Relaxed structures: amorphous As7Te54S39

A learned potential made each cell by melting and quenching, and DFT then relaxed it at 0 K.

A cell of the glass, with its volume free (As6S38Te53), relaxed in r2SCAN+rVV10:
97
Lattice="14.484 0 0 0 14.484 0 0 0 14.484" pbc="T T T"
S 13.024 0.221 0.042
S 1.398 10.323 0.028
Te 3.293 12.152 0.12
S 5.076 8.041 0.158
Te 3.087 4.674 0.298
Te 7.042 11.377 0.569
Te 13.368 5.124 0.753
S 5.531 2.695 1.024
Te 8.05 5.508 1.146
As 4.413 0.753 1.57
Te 11.722 13.296 1.677
Te 11.797 10.363 1.988
Te 7.915 13.523 1.983
S 14.461 8.266 2.211
As 0.776 10.44 2.186
S 1.057 2.059 2.416
Te 6.81 9.161 2.358
Te 9.457 2.351 3
As 2.051 7.551 3.037
S 9.268 6.664 3.127
S 2.798 9.68 3.089
S 13.639 13.516 3.085
S 5.912 14.266 3.078
Te 1.241 4.264 3.37
Te 13.461 1.557 3.732
Te 11.444 5.862 3.684
S 7.597 3.568 3.871
S 11.234 10.013 4.295
Te 2.817 13.193 4.427
S 4.393 5.375 4.476
Te 8.426 10.192 4.507
Te 5.606 10.792 4.548
S 13.726 4.017 4.679
Te 6.342 6.694 4.705
Te 13.652 8.508 4.958
S 1.301 7.153 5.155
Te 6.219 2.012 5.268
Te 10.684 13.416 5.264
Te 10.727 1.698 5.401
S 1.355 11.552 5.459
Te 8.126 12.981 6.228
Te 4.84 8.478 6.263
Te 14.098 12.924 6.348
S 2.167 1.977 6.475
Te 11.211 5.28 6.529
Te 3.672 0.099 6.783
S 5.377 11.865 7.02
Te 9.206 6.945 7.131
S 6.244 3.448 7.172
Te 3.988 4.517 7.172
S 12.915 1.772 7.592
Te 13.325 8.467 7.814
Te 10.737 9.337 7.838
Te 0.585 4.949 7.936
S 4.835 6.516 8.17
Te 6.414 9.988 8.217
S 0.639 13.296 8.491
Te 0.891 2.273 8.724
Te 8.115 14.272 8.693
S 11.5 2.133 9.005
S 11.565 12.7 8.966
S 4.631 1.162 9.347
S 11.601 4.095 9.543
Te 2.934 8.413 9.696
As 13.578 12.163 9.772
Te 3.653 3.211 9.879
Te 3.657 12.455 10.027
Te 7.689 12.014 10.339
Te 7.815 7.895 10.426
Te 0.778 5.683 10.732
Te 10.634 8.533 10.854
Te 1.824 10.521 11.117
Te 8.511 4.796 11.203
Te 11.253 14.146 11.185
Te 13.757 3.37 11.275
S 13.609 13.899 11.31
Te 8.717 1.971 11.425
S 5.678 12.722 11.437
S 4.073 7.431 11.617
S 2.722 14.185 11.626
Te 13.491 8.783 12.063
S 7.161 9.532 12.078
As 4.85 9.215 12.848
Te 6.396 4.909 13.01
Te 10.527 12.029 13.118
S 1.699 13.293 13.074
S 0.719 2.332 13.198
S 2.655 2.769 13.231
As 6.05 2.206 13.349
Te 11.429 5.043 13.283
S 11.641 1.122 13.408
Te 13.141 11.155 13.499
S 8.214 1.679 13.742
Te 10.699 7.704 13.714
Te 1.068 6.311 13.863
S 4.924 14.185 14.215
S 8.31 7.485 14.284

A cell of the glass, with its volume free (As8S39Te54), relaxed in r2SCAN+rVV10:
101
Lattice="14.787 0 0 0 14.787 0 0 0 14.787" pbc="T T T"
Te 5.496 3.253 0.22
Te 0.727 2.239 0.566
Te 1.198 11.607 0.575
As 5.419 12.656 0.626
S 13.132 2.872 0.711
S 9.655 1.941 0.79
Te 7.252 7.005 1.195
Te 12.649 9.86 1.258
Te 9.17 4.172 1.384
Te 9.203 11.977 1.351
S 4.891 7.114 1.713
Te 11.47 13.569 1.802
Te 13.001 6.305 2.023
S 4.033 11.76 2.091
S 4.205 2.723 2.347
Te 2.072 13.638 2.281
S 14.641 0.247 2.493
S 12.802 3.817 2.457
Te 10.109 9.457 2.466
S 4.767 0.867 2.865
Te 7.29 0.791 3.096
Te 10.568 1.009 3.135
S 1.763 8.197 3.109
S 11.219 6.854 3.496
As 5.108 5.918 3.707
Te 7.589 3.38 3.813
As 1.794 10.269 3.919
S 0.614 1.483 3.98
Te 6.945 9.447 3.977
S 7.218 6.547 4.117
S 1.557 5.015 4.242
S 6.744 11.844 4.438
Te 13.271 8.67 4.684
Te 8.933 12.846 4.891
As 1.861 7.024 5.082
Te 11.151 10.765 5.21
S 3.852 13.762 5.206
S 4.166 7.215 5.362
S 0.113 10.371 5.468
As 12.848 13.626 5.501
S 10.984 0.093 5.626
S 1.007 0.267 5.58
Te 3.804 10.122 5.768
Te 5.783 0.114 6.299
Te 10.476 3.475 6.262
S 3.032 12.418 6.452
Te 1.233 4.096 6.636
S 13.217 7.357 6.744
Te 7.581 8.866 6.664
S 14.146 0.239 6.79
Te 3.768 3.113 6.876
S 12.208 12.1 7.039
Te 9.943 6.03 7.066
As 6.889 4.381 7.355
Te 8.394 13.247 7.578
Te 12.611 3.009 8.037
S 7.499 2.241 8.077
Te 2.18 9.363 8.121
Te 6.598 10.943 8.158
S 4.919 4.646 8.433
Te 12.932 9.049 8.526
S 4.875 14.074 8.475
S 8.207 5.569 8.757
Te 10.184 9.027 8.977
S 0.681 3.052 9.278
Te 2.016 1.07 9.562
Te 4.481 9.027 9.592
Te 0.246 13.721 9.819
S 6.394 14.355 9.753
As 6.27 1.883 9.978
Te 10.817 11.985 10.297
Te 11.417 3.727 10.438
Te 0.656 5.822 10.453
S 10.62 14.459 10.496
S 13.048 11.319 10.552
Te 0.542 8.622 10.837
Te 12.556 6.268 10.856
Te 9.682 7.57 11.345
Te 4.089 11.212 11.346
S 7.838 1.941 11.563
Te 13.412 1.861 11.893
Te 3.667 5.886 12.269
Te 6.791 11.141 12.319
Te 7.073 4.174 12.36
Te 0.591 14.482 12.509
Te 11.256 0.415 12.688
S 5.129 14.689 12.845
S 5.089 7.718 12.98
Te 3.877 1.964 13.201
Te 1.992 9.064 13.227
Te 9.996 11.606 13.15
Te 9.692 4.945 13.292
S 6.934 6.984 13.447
S 1.12 3.929 13.54
Te 11.351 8.94 13.544
S 3.967 13.235 13.714
Te 12.51 6.122 13.899
Te 13.815 12.705 14.042
As 2.406 5.499 14.536
S 0.947 7.318 14.509
S 6.178 10.613 14.572

A cell of the glass, with its volume free (As6S38Te52), relaxed in r2SCAN+rVV10:
96
Lattice="14.4038 0 0 0 14.4038 0 0 0 14.4038" pbc="T T T"
Te 5.897 2.462 0.092
As 5.434 13.324 0.51
Te 2.228 1.827 0.713
S 7.306 12.055 0.787
Te 13.643 4.604 0.928
Te 12.189 9.836 0.941
Te 1.988 12.258 1.331
Te 3.326 4.695 1.64
S 6.359 0.617 1.731
S 10.094 13.461 1.747
S 4.321 12.067 2.044
S 9.627 9.406 2.131
Te 10.493 3.761 2.216
S 3.91 7.116 2.216
Te 12.469 13.56 2.174
Te 6.48 7.372 2.446
S 9.236 7.428 2.483
S 0.825 6.963 2.951
S 8.474 2.845 3.146
S 1.032 13.375 3.215
Te 1.562 1.508 3.39
S 2.632 9.8 3.742
Te 12.297 1.554 3.806
Te 12.356 7.256 3.899
Te 12.786 11.04 4.015
S 6.656 5.653 4.111
As 2.63 7.638 4.146
Te 4.604 0.078 4.348
Te 10.015 10.997 4.357
Te 14.339 5.077 4.454
Te 9.101 0.88 4.647
Te 3.025 4.12 4.604
Te 9.825 6.825 5.007
S 6.957 11.558 4.965
Te 5.292 2.533 5.27
S 13.284 8.885 5.335
Te 5.861 7.227 5.826
Te 13.429 0.081 5.882
S 12.354 3.544 5.867
Te 3.997 10.483 5.904
Te 10.348 13.022 6.589
Te 3.067 13.562 6.555
Te 8.995 2.711 6.722
S 13.22 2.254 7.137
Te 7.677 11.973 7.118
S 2.219 1.407 7.177
Te 14.059 6.599 7.436
S 10.931 7.249 7.353
Te 1.97 9.464 7.516
S 5.574 5.673 7.695
Te 0.374 11.77 7.695
S 6.654 14.161 7.672
Te 8.165 8.601 7.764
Te 4.149 2.283 8.301
S 5.187 10.967 8.327
Te 1.554 4.897 8.47
Te 12.6 10.151 8.513
As 8.448 0.833 8.568
Te 3.68 6.81 8.691
S 5.888 9.097 8.706
S 8.834 4.708 9.213
Te 10.658 6.084 9.495
S 13.654 8.19 9.485
S 12.525 13.968 9.489
S 7.012 2.195 9.656
Te 0.393 0.669 10.218
Te 12.409 3.911 10.233
Te 9.34 9.363 10.229
S 3.728 13.609 10.439
Te 3.289 1.575 10.945
Te 8.837 12.043 10.858
Te 12.179 12.105 10.868
S 9.945 1.359 11.295
Te 0.096 5.281 11.294
S 1.984 10.693 11.277
Te 6.933 6.784 11.527
As 8.136 2.601 11.627
S 6.534 11.703 11.721
Te 5.079 4.385 11.887
S 5.191 8.514 12.118
As 2.689 12.661 12.2
S 0.7 13.932 12.278
S 6.79 1.083 12.729
Te 11.211 8.982 12.861
Te 3.086 5.591 13.244
Te 10.57 6.348 13.232
S 12.004 13.526 13.156
S 13.333 6.127 13.425
Te 1.537 9.624 13.385
As 7.407 10.596 13.473
S 8.029 6.681 13.607
Te 9.867 14.256 13.776
S 5.531 9.267 13.941
Te 10.509 2.683 13.951
S 14.031 10.971 14.042
Te 13.879 2.12 14.229

A cell of the glass, with its volume free (As8S39Te54), relaxed in r2SCAN+rVV10:
101
Lattice="14.7224 0 0 0 14.7224 0 0 0 14.7224" pbc="T T T"
Te 6.671 10.352 0.022
S 0.869 2.017 0.055
Te 7.573 13.67 0.131
Te 9.63 4.534 0.206
As 13.609 3.084 0.278
S 3.722 5.12 0.733
S 5.62 4.435 1.059
As 13.448 14.25 1.298
Te 9.483 7.081 1.432
Te 13.211 8.848 1.648
S 1.918 10.839 1.555
S 12.996 1.691 1.953
Te 1.177 8.456 1.992
Te 4.661 13.585 2.314
S 3.294 1.997 2.394
S 11.879 13.172 2.466
As 5.473 2.722 2.631
Te 0.577 5.185 2.605
S 0.654 13.81 2.621
Te 5.623 10.94 2.672
S 0.75 11.862 3.032
S 8.683 3.371 3.118
S 9.588 9.956 3.243
S 9.177 1.421 3.401
Te 11.306 6.425 3.424
Te 6.475 7.658 3.519
Te 8.213 11.848 3.496
Te 1.888 2.984 4.034
S 5.253 4.279 4.238
Te 3.807 7.491 4.225
S 7.629 0.516 4.457
As 11.863 13.608 4.73
Te 9.576 4.867 4.938
S 12.644 10.237 4.874
S 13.36 0.506 5.026
Te 14.273 5.929 5.068
Te 4.62 13.545 5.108
Te 11.906 2.496 5.232
Te 3.332 10.07 5.262
S 7.429 8.435 5.588
S 13.287 12.019 5.591
Te 10.436 9.782 5.826
Te 3.17 1.147 6.333
Te 5.392 3.117 6.344
S 1.343 9.373 6.451
Te 1.673 5.561 6.744
Te 7.711 1.065 6.814
Te 1.366 13.427 6.757
As 6.945 6.794 7.111
Te 7.606 11.228 7.418
Te 9.287 13.439 7.737
Te 12.606 3.395 7.777
As 10.536 6.15 7.788
Te 1.25 3.03 7.886
S 11.357 10.269 8.224
S 5.566 8.192 8.252
Te 3.748 12.559 8.326
S 10.32 3.987 8.456
Te 14.313 14.649 8.523
S 8.657 7.166 8.574
Te 2.019 8.558 8.643
Te 13.028 8.651 8.666
S 4.007 5.483 8.973
S 11.679 6.892 9.63
Te 6.26 11.678 9.785
Te 12.917 12.631 9.867
Te 3.999 3.194 10.029
S 7.721 3.506 10.03
Te 2.11 11.04 9.971
S 10.419 0.679 10.105
As 5.39 6.825 10.133
Te 8.362 13.81 10.357
S 4.184 0.267 10.77
S 13.471 4.251 11.013
Te 9.742 2.694 11.29
S 3.514 7.645 11.266
Te 1.81 14.368 11.461
S 13.528 2.302 11.598
Te 13.971 9.98 11.595
Te 6.064 3.943 11.739
Te 7.703 9.389 11.824
Te 10.435 9.968 11.897
Te 0.623 5.19 12.378
Te 13.493 13.656 12.388
As 5.591 0.699 12.516
Te 10.065 5.832 12.512
Te 3.868 9.652 12.51
Te 1.986 2.738 12.696
S 6.274 13.254 12.837
S 14.208 7.909 12.969
S 8.683 1.872 13.162
S 12.358 2.095 13.256
Te 7.62 6.935 13.278
S 3.389 4.92 13.474
Te 0.093 11.645 13.844
Te 10.125 13.737 13.786
Te 2.595 13.406 14.007
S 4.071 0.842 14.169
S 12.659 7.662 14.237
S 5.117 8.508 14.427
Te 10.759 11.106 14.364

A cell of the glass, with its volume free (As6S39Te54), relaxed in r2SCAN+rVV10:
99
Lattice="14.5285 0 0 0 14.5285 0 0 0 14.5285" pbc="T T T"
Te 11.114 14.464 0.213
Te 0.335 2.539 0.518
S 5.691 13.046 0.485
S 7.454 3.769 0.553
Te 1.675 7.215 0.618
S 5.449 9.045 0.586
Te 14.393 13.071 0.71
Te 6.556 0.774 0.777
As 13.379 9.303 0.994
S 9.329 12.93 1.101
Te 3.307 13.23 1.088
S 0.607 10.774 1.173
S 11.161 3.645 1.688
Te 5.57 5.236 1.908
S 0.116 5.953 1.922
Te 10.235 6.46 2.004
Te 8.938 8.955 2.07
Te 13.141 2.657 2.641
S 3.299 2.096 3.003
S 9.213 13.509 3.036
Te 2.884 8.806 3.092
S 12.557 9.414 3.072
Te 6.079 11.46 3.111
As 7.464 0.476 3.221
S 12.441 12.656 3.653
Te 8.675 5.017 3.85
Te 3.908 6.357 3.983
S 5.846 13.675 4.064
Te 5.123 3.133 4.344
Te 1.575 1.273 4.43
Te 0.627 6.606 4.36
Te 14.156 10.891 4.459
S 12.665 14.389 4.564
Te 2.475 13.109 4.67
Te 7.488 7.276 4.975
Te 12.671 5.635 5.179
S 3.389 10.08 5.204
S 10.457 2.26 5.694
Te 6.346 10.367 5.719
Te 10.195 8.385 5.762
Te 7.608 1.885 6.121
Te 9.059 10.936 6.077
S 0.661 12.601 6.144
S 5.183 1.597 6.323
Te 10.819 14.398 6.332
Te 13.496 3.447 6.601
Te 12.885 9.51 6.625
S 1.812 7.097 6.797
Te 6.33 5.866 7.202
Te 2.163 9.367 7.349
S 10.217 5.299 7.437
S 2.631 3.48 7.783
Te 12.314 12.057 7.917
As 10.406 3.064 7.964
S 2.835 0.168 8.134
S 6.75 13.37 8.321
S 8.238 2.477 8.447
Te 4.751 9.109 8.737
Te 0.534 4.507 8.772
As 8.441 5.743 8.805
Te 14.15 0.494 8.937
S 9 7.954 8.977
S 3.12 12.903 9.025
Te 8.533 11.882 9.218
Te 11.38 0.025 9.374
Te 3.722 2.162 9.48
Te 12.444 6.17 9.888
As 5.326 12.701 9.902
Te 3.314 6.794 10.032
S 1.266 8.622 9.953
Te 5.486 4.895 10.141
S 0.028 2.518 10.178
Te 11.397 10.353 10.304
Te 7.249 8.697 10.524
S 5.24 0.135 11.044
Te 10.946 3.592 11.011
As 2.303 10.16 11.214
Te 1.642 4.937 11.785
Te 2.927 13.955 11.911
S 9.393 1.758 11.955
Te 8.429 12.71 12.006
Te 11.191 12.726 11.951
Te 6.943 6.458 12.102
Te 13.928 6.691 12.172
S 0.285 10.437 12.28
Te 0.045 12.813 12.463
S 3.43 8.697 12.614
S 10.371 5.148 12.803
Te 10.991 8.834 12.883
S 6.721 3.602 13.215
S 4.829 2.94 13.338
S 13.708 0.959 13.682
S 9.816 1.845 13.924
S 4.231 10.155 13.976
S 2.936 0.496 14.067
Te 7.814 9.028 14.096
Te 12.35 5.03 14.16
Te 3.529 5.051 14.344
S 11.818 10.557 14.354

A cell of the glass, with its volume free (As8S39Te54), relaxed in r2SCAN+rVV10:
101
Lattice="14.6262 0 0 0 14.6262 0 0 0 14.6262" pbc="T T T"
S 1.473 3.506 0.126
S 2.587 7.248 0.172
Te 7.605 0.686 0.34
As 3.371 10.707 0.348
S 4.11 12.899 0.286
Te 11.402 9.806 0.39
Te 8.869 4.605 0.551
Te 13.025 13.002 0.992
S 10.214 2.709 1.404
Te 6.122 8.314 1.445
S 13.809 6.526 1.622
Te 6.189 3.26 1.657
Te 3.879 6.03 1.784
S 12.086 3.282 1.866
Te 0.615 8.704 1.946
Te 4.067 1.452 2.28
S 2.523 10.683 2.396
S 8.331 7.796 2.544
Te 2.202 3.377 2.718
Te 10.953 13.831 2.661
S 7.576 0.32 2.754
Te 1.373 13.621 2.937
S 8.504 5.875 3.116
S 11.636 9.189 3.452
Te 6.419 12.943 3.532
Te 0.347 1.357 3.827
Te 12.121 6.645 3.806
Te 13.707 10.351 3.77
Te 8.565 11.063 3.854
Te 2.058 7.163 3.972
Te 12.174 3.649 4.355
Te 6.039 5.571 4.446
Te 5.993 9.905 4.873
Te 3.354 13.177 4.937
Te 9.204 3.108 5.097
Te 12.416 14.503 5.055
S 2.882 3.69 5.391
S 3.595 5.558 5.554
Te 6.367 2.483 5.745
Te 9.396 0.313 6.062
S 3.236 0.421 6.335
Te 3.308 9.85 6.336
Te 10.716 6.514 6.371
Te 6.989 7.341 6.359
Te 9.319 11.773 6.479
Te 12.351 12.067 6.474
Te 14.416 8.07 6.565
S 0.399 12.226 6.558
S 7.038 0.39 6.881
Te 12.272 4.512 7.711
Te 0.97 0.913 7.844
Te 0.263 5.593 7.767
Te 11.989 8.59 7.83
S 7.768 5.423 7.937
Te 5.307 11.17 7.884
Te 5.757 4.13 8.068
Te 2.524 8.177 8.457
As 1.217 12.793 8.506
S 10.217 2.448 9.057
Te 2.498 2.881 9.102
S 5.148 0.302 9.324
Te 5.254 7.996 9.335
S 10.249 11.846 9.309
Te 10.403 14.475 9.335
S 13.693 1.062 9.682
As 6.819 1.787 9.716
S 14.008 12.299 9.708
S 13.52 3.08 9.998
S 4.061 11.521 9.975
Te 8.802 8.522 10.166
S 5.038 5.835 10.374
Te 8.154 11.266 10.4
As 3.853 1.325 10.874
As 11.345 2.872 10.913
Te 14.474 6.759 10.974
S 10.88 5.141 11.06
Te 8.333 14.473 11.117
Te 11.415 8.837 11.162
Te 8.487 4.848 11.27
S 5.589 2.614 11.511
Te 5.162 9.95 11.575
S 1.497 5.212 11.81
S 1.508 14.059 11.806
As 14.616 12.363 11.896
S 1.393 10.558 12.013
Te 3.468 6.446 12.487
S 11.356 10.684 12.606
S 8.583 3.265 13.041
S 14.064 7.887 13.148
Te 5.825 12.451 13.282
Te 6.819 7.802 13.504
S 2.507 2.164 13.659
S 12.598 14.472 13.663
S 13.79 1.495 13.765
As 1.148 0.33 13.868
S 1.265 10.761 14.059
As 12.782 6.372 14.205
Te 7.903 10.97 14.518
Te 9.501 13.289 14.532
S 5.098 4.609 14.6
S 10.824 7.546 14.553
